Relaxed structures: Sb(0001) on W-ended WC(0001) (tungsten carbide structure)

The metal film is strained to fit the substrate, and the learned potential PET-MAD placed it. DFT then relaxed the substrate's upper half and the film's two nearest planes, with the rest of the film rigid.

The substrate's slab alone (48 C and 48 W atoms), relaxed in r2SCAN+rVV10:
96
Lattice="11.6268 0 0 5.8134 10.0691 0 0 0 29.2175" pbc="T T F"
C 1.447 0.84 5.5
C 4.353 0.84 5.5
C 7.26 0.84 5.5
C 10.167 0.84 5.5
C 2.9 3.357 5.5
C 5.807 3.357 5.5
C 8.713 3.357 5.5
C 11.62 3.357 5.5
C 4.353 5.874 5.5
C 7.26 5.874 5.5
C 10.167 5.874 5.5
C 13.073 5.874 5.5
C 5.807 8.392 5.5
C 8.713 8.392 5.5
C 11.62 8.392 5.5
C 14.527 8.392 5.5
W 2.904 0.001 6.59
W 5.81 0.001 6.59
W 8.717 0.001 6.59
W 11.624 0.001 6.59
W 4.357 2.518 6.59
W 7.263 2.518 6.59
W 10.17 2.518 6.59
W 13.077 2.518 6.59
W 5.81 5.036 6.59
W 8.717 5.036 6.59
W 11.624 5.036 6.59
W 14.53 5.036 6.59
W 7.263 7.553 6.59
W 10.17 7.553 6.59
W 13.077 7.553 6.59
W 15.984 7.553 6.59
C 1.453 0.839 8.089
C 4.36 0.839 8.089
C 7.267 0.839 8.089
C 10.173 0.839 8.089
C 2.907 3.356 8.089
C 5.813 3.356 8.089
C 8.72 3.356 8.089
C 11.627 3.356 8.089
C 4.36 5.874 8.089
C 7.267 5.874 8.089
C 10.173 5.874 8.089
C 13.08 5.874 8.089
C 5.813 8.391 8.089
C 8.72 8.391 8.089
C 11.627 8.391 8.089
C 14.533 8.391 8.089
W -0.001 -0.001 9.461
W 2.905 -0.001 9.461
W 5.812 -0.001 9.461
W 8.719 -0.001 9.461
W 1.452 2.517 9.461
W 4.359 2.517 9.461
W 7.265 2.517 9.461
W 10.172 2.517 9.461
W 2.905 5.034 9.461
W 5.812 5.034 9.461
W 8.719 5.034 9.461
W 11.626 5.034 9.461
W 4.359 7.551 9.461
W 7.265 7.551 9.461
W 10.172 7.551 9.461
W 13.079 7.551 9.461
C 1.452 0.839 10.905
C 4.358 0.839 10.905
C 7.265 0.839 10.905
C 10.172 0.839 10.905
C 2.905 3.356 10.905
C 5.812 3.356 10.905
C 8.719 3.356 10.905
C 11.625 3.356 10.905
C 4.358 5.873 10.905
C 7.265 5.873 10.905
C 10.172 5.873 10.905
C 13.079 5.873 10.905
C 5.812 8.39 10.905
C 8.719 8.39 10.905
C 11.625 8.39 10.905
C 14.532 8.39 10.905
W 2.905 -0.001 12.26
W 5.812 -0.001 12.26
W 8.719 -0.001 12.26
W 11.625 -0.001 12.26
W 4.358 2.517 12.26
W 7.265 2.517 12.26
W 10.172 2.517 12.26
W 13.079 2.517 12.26
W 5.812 5.034 12.26
W 8.719 5.034 12.26
W 11.625 5.034 12.26
W 14.532 5.034 12.26
W 7.265 7.551 12.26
W 10.172 7.551 12.26
W 13.078 7.551 12.26
W 15.985 7.551 12.26

The strained film alone (42 Sb atoms), relaxed in r2SCAN+rVV10:
42
Lattice="11.6268 0 0 5.8134 10.0691 0 0 0 29.2175" pbc="T T F"
Sb 11.998 1.291 14.611
Sb 4.524 2.73 14.611
Sb 8.676 4.168 14.611
Sb 12.829 5.607 14.611
Sb 5.354 7.045 14.611
Sb 9.507 8.484 14.611
Sb 13.659 9.922 14.611
Sb 2.863 0.812 16.098
Sb 7.015 2.25 16.098
Sb 11.168 3.689 16.098
Sb 3.693 5.127 16.098
Sb 7.846 6.566 16.098
Sb 11.998 8.004 16.098
Sb 16.151 9.443 16.098
Sb 5.352 0.33 18.367
Sb 9.505 1.769 18.367
Sb 2.03 3.207 18.367
Sb 6.183 4.646 18.367
Sb 10.335 6.084 18.367
Sb 14.488 7.522 18.367
Sb 7.013 8.961 18.367
Sb 11.996 1.289 19.878
Sb 4.522 2.728 19.878
Sb 8.674 4.166 19.878
Sb 12.827 5.604 19.878
Sb 5.352 7.043 19.878
Sb 9.505 8.481 19.878
Sb 13.657 9.92 19.878
Sb 2.861 0.81 22.149
Sb 7.013 2.248 22.149
Sb 11.166 3.687 22.149
Sb 3.691 5.125 22.149
Sb 7.844 6.563 22.149
Sb 11.996 8.002 22.149
Sb 16.149 9.44 22.149
Sb 5.352 0.33 23.659
Sb 9.505 1.769 23.659
Sb 2.03 3.207 23.659
Sb 6.183 4.646 23.659
Sb 10.335 6.084 23.659
Sb 14.488 7.522 23.659
Sb 7.013 8.961 23.659
